Relaxed surfaces of ZrTa2B6 (P6/mmm)

Miller indices refer to the conventional cell with roughly a = 3.1 Å, c = 10.2 Å. A slab's termination, or an adsorbate's site, needn't be the most stable one. Unless it was free, the lattice is the bulk crystal's, which may come from another functional.

A (10-13) slab (30 B, 10 Ta and 5 Zr atoms), relaxed in r2SCAN:
45
Lattice="3.1176 0 0 1.5588 12.9657 0 0 0 24.2537" pbc="T T F"
B 1.559 5.964 7.538
B 3.119 1.766 7.611
B 3.119 10.56 7.672
B 1.56 1.153 7.901
B 3.118 5.385 7.95
Zr 3.119 7.968 7.865
Ta 1.56 3.557 7.999
B 1.56 9.932 8.042
Ta 1.559 12.341 8.067
B 3.118 4.278 9.63
B 1.56 8.763 9.638
B 1.559 0.061 9.719
Ta 3.118 1.862 10.023
Zr 1.56 6.243 10.006
Ta 3.118 10.605 10.063
B 1.559 3.708 10.312
B 3.118 8.188 10.339
B 1.559 12.434 10.381
B 1.559 2.577 11.755
B 3.118 7.057 11.806
B 1.559 11.298 11.786
Ta 1.559 0.152 12.126
Zr 3.118 4.532 12.127
Ta 1.558 8.913 12.127
B 3.117 2.008 12.448
B 1.558 6.488 12.499
B 3.117 10.732 12.468
B 3.117 0.877 13.915
B 1.559 5.357 13.942
B 3.118 9.597 13.873
Zr 1.558 2.822 14.247
Ta 3.117 7.203 14.23
Ta 1.558 11.426 14.191
B 1.558 9.004 14.535
B 1.558 0.302 14.616
B 3.117 4.787 14.624
Ta 3.117 9.69 16.186
B 3.116 12.099 16.212
B 3.117 3.68 16.304
Ta 1.558 5.508 16.254
Zr 3.116 1.097 16.389
B 1.558 7.912 16.353
B 3.117 7.299 16.643
B 1.557 11.47 16.582
B 1.558 3.101 16.715

A (11-26) slab (54 B, 18 Ta and 9 Zr atoms), relaxed in r2SCAN:
81
Lattice="5.3998 0 0 0 13.7833 0 0 0 24.2882" pbc="T T F"
B 0.848 0.589 7.634
B 4.552 0.589 7.634
B 0.833 5.071 7.559
B 4.567 5.071 7.559
Zr 0 7.485 7.581
Ta 0 2.782 7.728
B 0.851 9.921 7.711
B 4.549 9.921 7.711
Ta 0 12.081 7.822
B 1.814 3.973 8.489
B 3.586 3.973 8.489
B 1.825 13.27 8.548
B 3.575 13.27 8.548
B 1.812 8.767 8.59
B 3.588 8.767 8.59
Ta 2.7 1.721 8.704
Zr 2.7 6.394 8.65
Ta 2.7 11.043 8.775
B 0.899 2.96 9.82
B 4.501 2.96 9.82
B 0.901 7.71 9.85
B 4.499 7.71 9.85
Ta 0 0.684 9.892
Zr 0 5.339 9.877
Ta 0 9.979 9.949
B 0.908 12.245 9.899
B 4.492 12.245 9.899
B 1.805 1.888 10.95
B 3.595 1.888 10.95
Zr 2.7 4.262 10.981
B 1.807 6.632 11.008
B 3.593 6.632 11.008
Ta 2.7 8.916 11.002
B 1.806 11.158 11.013
B 3.594 11.158 11.013
Ta 2.7 13.412 10.999
B 0.905 0.837 12.12
B 4.495 0.837 12.12
Zr 0 3.206 12.144
B 0.912 10.098 12.144
B 4.488 10.098 12.144
Ta 0 12.342 12.134
B 0.905 5.574 12.169
B 4.495 5.574 12.169
Ta 0 7.853 12.154
Zr 2.7 2.149 13.307
B 1.805 4.524 13.338
B 3.595 4.524 13.338
Ta 2.7 6.783 13.289
B 1.806 9.037 13.275
B 3.594 9.037 13.275
Ta 2.7 11.279 13.286
B 1.807 13.563 13.28
B 3.593 13.563 13.28
Ta 0 10.216 14.339
Zr 0 1.072 14.411
Ta 0 5.728 14.396
B 0.908 7.95 14.389
B 4.492 7.95 14.389
B 0.901 12.485 14.438
B 4.499 12.485 14.438
B 0.899 3.451 14.468
B 4.501 3.451 14.468
Ta 2.7 9.152 15.513
Zr 2.7 0.018 15.638
Ta 2.7 4.691 15.584
B 1.825 6.925 15.741
B 3.575 6.925 15.741
B 1.812 11.428 15.698
B 3.588 11.428 15.698
B 1.814 2.439 15.8
B 3.586 2.439 15.8
Ta 0 8.114 16.466
Ta 0 3.63 16.56
B 0.851 10.274 16.578
B 4.549 10.274 16.578
B 0.833 1.341 16.729
B 4.567 1.341 16.729
B 0.848 5.822 16.654
B 4.552 5.822 16.654
Zr 0 12.71 16.707

A (10-12) slab (60 B, 20 Ta and 10 Zr atoms), relaxed in r2SCAN:
90
Lattice="3.1176 0 0 0 22.9488 0 0 0 27.0002" pbc="T T F"
B 1.559 6.574 7.595
B 1.559 18.419 7.636
Zr 0 20.296 7.569
B 0 6.359 8.046
B 0 17.944 8.192
B 0 2.68 8.286
Ta 1.559 4.452 8.366
B 0 14.354 8.436
Ta 1.559 16.155 8.522
B 1.559 2.113 8.601
B 1.559 13.802 8.817
Ta 0 0.475 9.242
B 1.559 10.292 9.192
B 1.559 21.542 9.159
Ta 0 12.1 9.288
Zr 1.559 7.763 9.704
B 0 9.751 9.72
B 0 5.631 9.752
B 0 21.099 9.939
B 0 17.158 10
Zr 1.559 19.14 10.006
B 1.559 5.216 10.553
B 1.559 1.458 10.707
Ta 0 3.297 10.685
B 1.559 13.054 10.801
Ta 0 14.872 10.807
B 1.559 16.728 10.782
B 0 8.858 11.414
B 0 1.044 11.485
Ta 1.559 10.74 11.544
B 0 12.589 11.551
B 0 20.268 11.614
Ta 1.559 22.134 11.554
B 1.559 4.391 12.17
Zr 0 6.428 12.169
B 1.559 8.41 12.192
B 1.559 15.873 12.396
Zr 0 17.86 12.418
B 1.559 19.848 12.414
Ta 1.559 2.065 13.042
B 0 3.981 12.973
B 0 0.224 13.11
B 0 11.716 13.119
Ta 1.559 13.555 13.157
B 0 15.44 13.182
B 1.559 7.548 13.818
Ta 0 9.433 13.843
B 1.559 11.272 13.881
B 1.559 22.764 13.89
B 1.559 19.007 14.028
Ta 0 20.923 13.958
B 0 3.14 14.587
Zr 1.559 5.128 14.582
B 0 7.115 14.604
B 0 14.578 14.809
Zr 1.559 16.561 14.831
B 0 18.597 14.83
Ta 0 0.854 15.446
B 1.559 2.72 15.386
B 1.559 10.399 15.449
Ta 0 12.248 15.456
B 1.559 21.944 15.515
B 1.559 14.131 15.586
B 0 6.26 16.218
Ta 1.559 8.116 16.193
B 0 9.934 16.199
Ta 1.559 19.691 16.316
B 0 21.53 16.293
B 0 17.772 16.447
Zr 0 3.848 16.995
B 1.559 5.83 17
B 1.559 1.889 17.061
B 1.559 17.357 17.248
B 1.559 13.237 17.28
Zr 0 15.226 17.296
Ta 1.559 10.888 17.712
B 0 1.446 17.841
B 0 12.696 17.808
Ta 1.559 22.513 17.759
B 0 9.186 18.183
B 0 20.875 18.399
Ta 0 6.833 18.478
B 1.559 8.634 18.565
Ta 0 18.536 18.634
B 1.559 20.308 18.714
B 1.559 5.044 18.808
B 1.559 16.629 18.954
Zr 1.559 2.692 19.431
B 0 4.569 19.364
B 0 16.414 19.405

A (0001) slab (12 B, 4 Ta and 2 Zr atoms), relaxed in r2SCAN with the first 9 atoms held:
18
Lattice="3.1176 0 0 -1.5588 2.6999 0 0 0 33.6354" pbc="T T F"
Zr 0 0 12.562
B 1.559 0.9 14.344
B 0 1.8 14.344
Ta 0 0 16.011
B 1.559 0.9 17.624
B 0 1.8 17.624
Ta 0 0 19.238
B 1.559 0.9 20.905
B 0 1.8 20.905
B 1.559 0.9 7.52
B 0 1.8 7.52
Ta 0 0 9.149
B 1.559 0.9 10.773
B 0 1.8 10.773
Zr 0 0 22.688
B 1.559 0.9 24.497
B 0 1.8 24.497
Ta 0 0 26.029
